Relaxed structures: P21/c HfO2(10-1) on P-31m CaSb2O6(10-11)

2 cells of HfO2(10-1) on 2 of CaSb2O6(10-11), with [010] along [1-210]; the film is strained by +1.6% and +0.8% in the plane and −1.5% along its normal. The learned potential PET-MAD placed the film on the substrate, for up to three pairs of terminations. DFT then relaxed up to 6 Å on each side of the interface, with the rest of the substrate held and the rest of the film rigid, and the same atoms of each slab alone.

The interface (12 Ca, 40 Hf, 152 O and 24 Sb atoms), relaxed in r2SCAN+rVV10:
228
Lattice="5.2529 0 0 0 13.5038 0 0 0 53.76" pbc="T T F"
O 3.698 1.977 7.217
O 1.072 8.729 7.217
O 1.981 5.963 7.356
O 4.607 12.715 7.356
Sb 5.184 0.883 7.944
Sb 2.557 7.635 7.944
O 0.947 2.647 7.973
O 3.573 9.399 7.973
Ca 0.154 4.924 8.347
Ca 2.78 11.676 8.347
O 1.723 0.292 8.582
O 4.349 7.044 8.582
Sb 2.632 2.077 8.858
Sb 0.006 8.829 8.858
O 3.327 3.91 9.283
O 0.701 10.662 9.283
O 4.249 1.152 9.648
O 1.623 7.904 9.648
O 0.967 5.018 10.53
O 3.593 11.77 10.53
O 1.895 2.295 10.714
O 4.522 9.047 10.714
Sb 2.631 4.1 11.141
Sb 0.005 10.852 11.141
O 3.588 5.831 11.429
O 0.962 12.583 11.429
Ca 0.007 1.252 11.747
Ca 2.633 8.004 11.747
O 4.285 3.405 12.008
O 1.659 10.157 12.008
Sb 0 5.131 12.275
Sb 2.626 11.883 12.275
O 3.32 0.207 12.66
O 0.694 6.959 12.66
O 1.66 4.218 12.894
O 4.287 10.97 12.894
O 0.966 1.334 13.897
O 3.593 8.086 13.897
O 4.559 5.346 14.13
O 1.933 12.098 14.13
Sb 2.626 0.422 14.516
Sb 0 7.174 14.516
O 3.593 2.144 14.785
O 0.966 8.896 14.785
Ca 2.626 4.309 15.076
Ca 0 11.061 15.076
O 1.66 6.474 15.367
O 4.287 13.225 15.367
Sb 0 1.444 15.636
Sb 2.626 8.196 15.636
O 0.694 3.272 16.021
O 3.32 10.024 16.021
O 1.66 0.531 16.255
O 4.287 7.283 16.255
O 3.593 4.399 17.258
O 0.966 11.151 17.258
O 4.559 1.659 17.492
O 1.933 8.411 17.492
Sb 0 3.487 17.877
Sb 2.626 10.239 17.877
O 0.966 5.209 18.146
O 3.593 11.961 18.146
Ca 2.626 0.622 18.438
Ca 0 7.374 18.438
O 1.66 2.787 18.729
O 4.287 9.539 18.729
Sb 2.626 4.509 18.998
Sb 0 11.261 18.998
O 3.32 6.337 19.383
O 0.694 13.089 19.383
O 4.287 3.596 19.617
O 1.66 10.348 19.617
O 3.593 0.712 20.62
O 0.966 7.464 20.62
O 1.933 4.724 20.854
O 4.559 11.476 20.854
Sb 2.624 6.549 21.224
Sb 0.004 13.306 21.25
O 0.983 1.523 21.513
O 3.576 8.271 21.503
Ca 0.03 3.701 21.837
Ca 2.599 10.431 21.775
O 4.288 5.85 22.049
O 1.665 12.594 22.093
Sb 5.239 7.57 22.339
Sb 2.637 0.81 22.373
O 3.391 2.64 22.735
O 0.633 9.392 22.771
O 1.646 6.652 22.954
O 4.306 13.423 23.001
O 3.507 10.455 23.937
O 1.062 3.891 24.057
O 1.962 1.089 24.201
O 4.548 7.69 24.203
Sb 2.717 2.933 24.566
Sb 5.142 9.541 24.63
O 3.807 4.615 24.729
Ca 2.579 6.716 25.042
O 0.761 11.316 24.96
Ca 5.164 0.03 25.339
O 1.577 8.9 25.412
Sb 2.505 10.685 25.637
O 4.253 2.21 25.669
Sb 0.161 4.057 25.869
O 3.229 12.402 26.085
O 1.691 2.755 26.268
O 4.044 9.523 26.285
O 1.396 5.411 26.508
O 4.131 4.189 27.303
O 2.129 10.655 27.576
O 4.458 0.328 27.786
Hf 3.291 2.218 27.788
O 4.173 6.986 27.931
O 1.919 0.692 28.18
Hf 2.787 5.542 28.335
O 1.761 7.396 28.29
Hf 3.173 8.85 28.252
Hf 2.991 12.488 28.254
O 2.141 3.534 28.818
O 5.027 9.165 28.983
O 4.787 2.392 29.11
Hf 0.275 0.456 29.621
Hf 0.199 7.164 29.683
O 4.435 11.969 29.67
O 4.365 5.189 29.834
O 2.552 9.713 29.902
O 1.714 12.337 29.954
O 1.627 5.628 30.094
Hf 0.62 3.703 30.24
Hf 0.647 10.399 30.298
O 1.312 1.74 30.816
O 3.704 7.372 30.825
O 3.907 0.595 30.928
O 0.925 8.381 31.163
Hf 3.274 12.175 31.617
Hf 3.248 5.456 31.667
O 4.333 3.426 31.764
O 4.333 10.263 31.753
O 1.802 3.91 32.014
Hf 2.769 8.728 32.036
Hf 2.858 1.925 32.148
O 1.767 10.752 32.101
O 2.21 6.747 32.796
O 2.21 13.499 32.796
O 4.837 5.628 32.919
O 4.837 12.38 32.919
Hf 0.21 3.678 33.569
Hf 0.21 10.43 33.569
O 4.414 1.689 33.703
O 4.414 8.441 33.703
O 1.692 2.179 33.955
O 1.692 8.931 33.955
Hf 0.643 0.189 34.091
Hf 0.643 6.941 34.091
O 1.269 4.992 34.741
O 1.269 11.744 34.741
O 3.896 3.873 34.866
O 3.896 10.624 34.866
Hf 3.269 1.924 35.515
Hf 3.269 8.675 35.515
O 4.317 6.686 35.65
O 4.317 13.438 35.65
O 1.788 0.423 35.902
O 1.788 7.175 35.902
Hf 2.836 5.186 36.037
Hf 2.836 11.938 36.037
O 2.21 3.236 36.687
O 2.21 9.988 36.687
O 4.837 2.117 36.811
O 4.837 8.869 36.811
Hf 0.21 0.167 37.46
Hf 0.21 6.919 37.46
O 4.414 4.93 37.594
O 4.414 11.682 37.594
O 1.692 5.42 37.847
O 1.692 12.172 37.847
Hf 0.643 3.43 37.983
Hf 0.643 10.182 37.983
O 1.269 1.481 38.633
O 1.269 8.232 38.633
O 3.896 0.362 38.757
O 3.896 7.113 38.757
Hf 3.269 5.164 39.407
Hf 3.269 11.916 39.407
O 4.317 3.175 39.541
O 4.317 9.927 39.541
O 1.788 3.664 39.794
O 1.788 10.416 39.794
Hf 2.836 1.675 39.928
Hf 2.836 8.427 39.928
O 2.21 6.477 40.579
O 2.21 13.229 40.579
O 4.837 5.358 40.703
O 4.837 12.11 40.703
O 4.422 1.398 41.449
Hf 0.199 3.416 41.387
O 4.422 8.15 41.449
Hf 0.199 10.168 41.387
O 1.688 1.886 41.745
O 1.688 8.638 41.745
Hf 0.646 6.636 41.884
Hf 0.646 13.388 41.884
O 3.791 3.638 42.567
O 1.218 4.707 42.62
O 3.791 10.39 42.567
O 1.218 11.459 42.62
Hf 3.272 1.659 43.222
Hf 3.272 8.411 43.222
O 4.313 6.451 43.481
O 4.313 13.203 43.481
O 1.817 0.14 43.749
O 1.817 6.892 43.749
Hf 2.911 4.9 43.966
Hf 2.911 11.652 43.966
O 4.999 1.972 44.225
O 4.999 8.724 44.225
O 2.338 2.893 44.573
O 2.338 9.645 44.573
Hf 0.357 6.597 45.196
Hf 0.357 13.349 45.196
O 4.465 4.727 45.398
O 4.465 11.479 45.398
Hf 0.609 3.137 45.537
Hf 0.609 9.889 45.537
O 1.661 5.109 45.635
O 1.661 11.861 45.635
O 0.592 1.353 46.507
O 0.592 8.105 46.507

The strained slab of P21/c HfO2(10-1) alone (40 Hf and 80 O atoms), relaxed in r2SCAN+rVV10:
120
Lattice="5.2529 0 0 0 13.5038 0 0 0 33.6" pbc="T T F"
O 3.248 4.037 7.064
O 2.95 10.717 7.35
O 4.343 0.312 7.888
Hf 3.273 2.279 8.028
O 4.274 7.012 8.012
O 1.872 0.693 8.197
O 1.824 7.324 8.221
Hf 3.199 8.919 8.25
Hf 2.988 5.512 8.407
Hf 3.022 12.402 8.383
O 4.998 2.479 8.998
O 5.09 9.218 8.952
O 2.408 3.393 9.365
Hf 0.307 0.471 9.608
Hf 0.292 7.184 9.671
O 4.458 5.203 9.842
O 4.461 11.983 9.803
O 2.539 9.732 9.865
O 1.708 12.314 9.991
O 1.68 5.631 10.117
Hf 0.652 3.704 10.358
Hf 0.631 10.403 10.373
O 3.825 0.651 10.894
O 3.757 7.38 10.875
O 1.171 1.7 11
O 0.957 8.405 11.19
Hf 3.264 5.479 11.708
Hf 3.283 12.215 11.688
O 4.331 3.459 11.812
O 4.33 10.258 11.813
O 1.813 3.941 12.119
Hf 2.794 8.722 12.091
O 1.788 10.755 12.142
Hf 2.844 1.945 12.178
O 2.221 0.005 12.851
O 2.221 6.757 12.851
O 4.848 5.638 12.974
O 4.848 12.39 12.974
Hf 0.221 3.688 13.624
Hf 0.221 10.44 13.624
O 4.425 1.699 13.758
O 4.425 8.451 13.758
O 1.703 2.189 14.01
O 1.703 8.941 14.01
Hf 0.654 0.199 14.146
Hf 0.654 6.951 14.146
O 1.28 5.002 14.796
O 1.28 11.754 14.796
O 3.906 3.883 14.921
O 3.906 10.634 14.921
Hf 3.28 1.933 15.57
Hf 3.28 8.685 15.57
O 4.327 6.696 15.705
O 4.327 13.448 15.705
O 1.798 0.433 15.957
O 1.798 7.185 15.957
Hf 2.847 5.196 16.092
Hf 2.847 11.948 16.092
O 2.221 3.246 16.742
O 2.221 9.998 16.742
O 4.848 2.127 16.866
O 4.848 8.879 16.866
Hf 0.221 0.177 17.515
Hf 0.221 6.929 17.515
O 4.425 4.94 17.649
O 4.425 11.692 17.649
O 1.703 5.43 17.902
O 1.703 12.182 17.902
Hf 0.654 3.44 18.038
Hf 0.654 10.192 18.038
O 1.28 1.491 18.688
O 1.28 8.243 18.688
O 3.906 0.371 18.812
O 3.906 7.123 18.812
Hf 3.28 5.174 19.462
Hf 3.28 11.926 19.462
O 4.327 3.185 19.596
O 4.327 9.937 19.596
O 1.798 3.674 19.849
O 1.798 10.426 19.849
Hf 2.847 1.685 19.983
Hf 2.847 8.437 19.983
O 2.221 6.487 20.634
O 2.221 13.239 20.634
O 4.848 5.368 20.758
O 4.848 12.12 20.758
Hf 0.21 3.426 21.442
Hf 0.21 10.178 21.442
O 4.433 1.408 21.504
O 4.433 8.16 21.504
O 1.699 1.896 21.8
O 1.699 8.648 21.8
Hf 0.657 6.646 21.939
Hf 0.657 13.398 21.939
O 3.801 3.648 22.622
O 3.801 10.4 22.622
O 1.229 4.717 22.674
O 1.229 11.469 22.674
Hf 3.283 1.669 23.277
Hf 3.283 8.421 23.277
O 4.324 6.461 23.536
O 4.324 13.213 23.536
O 1.827 0.15 23.804
O 1.827 6.902 23.804
Hf 2.922 4.91 24.02
Hf 2.922 11.662 24.02
O 5.01 1.982 24.28
O 5.01 8.734 24.28
O 2.349 2.903 24.628
O 2.349 9.655 24.628
Hf 0.367 6.607 25.251
Hf 0.367 13.359 25.251
O 4.476 4.737 25.453
O 4.476 11.489 25.453
Hf 0.62 3.147 25.592
Hf 0.62 9.899 25.592
O 1.671 5.119 25.689
O 1.671 11.871 25.689
O 0.602 1.363 26.562
O 0.602 8.115 26.562
